Relaxed crystal structures

Y5SnSe4 (I4/m), relaxed in r2SCAN+rVV10:
{"group": "I4/m", "cell": {"a": 9.247, "c": 5.852}, "sites": [["Y", "2a", 0, 0, 0], ["Y", "8h", 0.1959, 0.399, 0], ["Sn", "2b", 0, 0, 0.5], ["Se", "8h", 0.1014, 0.6989, 0]]}

BiSc5Se4 (Immm), relaxed in r2SCAN+rVV10:
{"group": "Immm", "cell": {"a": 3.926, "b": 5.585, "c": 19.602}, "sites": [["Bi", "2a", 0, 0, 0], ["Sc", "2d", 0.5, 0, 0.5], ["Sc", "4j", 0.5, 0, 0.1112], ["Sc", "4j", 0.5, 0, 0.301], ["Se", "4i", 0, 0, 0.2048], ["Se", "4i", 0, 0, 0.3992]]}

La5IrSe4 (I4/mmm), relaxed in r2SCAN+rVV10:
{"group": "I4/mmm", "cell": {"a": 4.307, "c": 30.133}, "sites": [["La", "2a", 0, 0, 0], ["La", "4e", 0, 0, 0.2033], ["La", "4e", 0, 0, 0.4083], ["Ir", "2b", 0, 0, 0.5], ["Se", "4e", 0, 0, 0.1018], ["Se", "4e", 0, 0, 0.3049]]}

TlY5Se4 (I4/m), relaxed in r2SCAN+rVV10:
{"group": "I4/m", "cell": {"a": 9.25, "c": 5.843}, "sites": [["Tl", "2a", 0, 0, 0], ["Y", "2b", 0, 0, 0.5], ["Y", "8h", 0.1007, 0.3028, 0], ["Se", "8h", 0.1983, 0.6002, 0]]}

Nd5ZnSe4 (I4/m), relaxed in r2SCAN+rVV10:
{"group": "I4/m", "cell": {"a": 9.446, "c": 5.971}, "sites": [["Nd", "2a", 0, 0, 0], ["Nd", "8h", 0.2026, 0.4003, 0], ["Zn", "2b", 0, 0, 0.5], ["Se", "8h", 0.0985, 0.6977, 0]]}

La5Se4Br (R-3m), relaxed in r2SCAN+rVV10:
{"group": "R-3m", "cell": {"a": 4.309, "c": 52.589}, "sites": [["La", "3a", 0, 0, 0], ["La", "6c", 0, 0, 0.2016], ["La", "6c", 0, 0, 0.4005], ["Se", "6c", 0, 0, 0.0998], ["Se", "6c", 0, 0, 0.3], ["Br", "3b", 0, 0, 0.5]]}
